Relaxed surfaces of Pd7Se2 (P21/c)

Miller indices refer to the conventional cell with roughly a = 5.5 Å, b = 5.4 Å, c = 9.4 Å, beta = 93.6°. A slab's termination, or an adsorbate's site, needn't be the most stable one. Unless it was free, the lattice is the bulk crystal's, which may come from another functional.

A (001) slab (14 Pd and 4 Se atoms), relaxed in RPBE:
18
Lattice="5.4631 0 0 0 5.6748 0 0 0 23.1391" pbc="T T F"
Pd 0.817 0.528 7.304
Se 4.322 1.979 7.625
Pd 2.179 3.228 8.164
Pd 4.877 4.2 8.668
Pd 2.921 0.493 9.068
Pd 0.225 1.716 9.729
Se 1.386 4.457 10.208
Pd 3.28 2.883 10.878
Pd 4.577 5.373 11.301
Pd 1.846 0.595 11.838
Pd 0.549 3.085 12.261
Se 4.118 1.512 12.931
Pd 2.956 4.252 13.41
Pd 0.19 5.476 14.071
Pd 2.145 1.768 14.471
Pd 4.91 2.741 14.975
Se 1.591 3.99 15.514
Pd 3.549 5.44 15.835

A (001) slab with OH added as an adsorbate (1 H, 1 O, 14 Pd and 4 Se atoms), relaxed in RPBE with the first 11 atoms held:
20
Lattice="5.4631 0 0 0 5.6748 0 0 0 23.1391" pbc="T T F"
Pd 0.817 0.528 6.054
Se 4.322 1.979 6.375
Pd 2.179 3.228 6.914
Pd 4.877 4.2 7.418
Pd 2.921 0.493 7.818
Pd 0.225 1.716 8.479
Se 1.386 4.457 8.958
Pd 3.28 2.883 9.628
Pd 4.577 5.373 10.051
Pd 1.846 0.595 10.588
Pd 0.549 3.085 11.011
Se 4.146 1.535 11.653
Pd 3.026 4.26 12.183
Pd 0.211 5.38 12.787
Pd 2.121 1.771 13.117
Pd 4.962 2.58 13.821
Se 1.667 4.011 14.252
Pd 3.548 5.575 14.562
O 4.401 1.471 15.689
H 5.223 1.128 16.084

A (001) slab with OH added as an adsorbate (1 H, 1 O, 14 Pd and 4 Se atoms), relaxed in RPBE with the first 11 atoms held:
20
Lattice="5.4631 0 0 0 5.6748 0 0 0 23.1391" pbc="T T F"
Pd 0.817 0.528 6.054
Se 4.322 1.979 6.375
Pd 2.179 3.228 6.914
Pd 4.877 4.2 7.418
Pd 2.921 0.493 7.818
Pd 0.225 1.716 8.479
Se 1.386 4.457 8.958
Pd 3.28 2.883 9.628
Pd 4.577 5.373 10.051
Pd 1.846 0.595 10.588
Pd 0.549 3.085 11.011
Se 4.022 1.594 11.715
Pd 3.001 4.197 12.108
Pd 0.329 5.262 12.742
Pd 2.067 1.835 13.213
Se 2.307 5.042 14.385
Pd 4.213 3.574 14.514
Pd 4.21 0.779 14.713
O 0.415 2.182 14.815
H 0.862 2.26 15.675
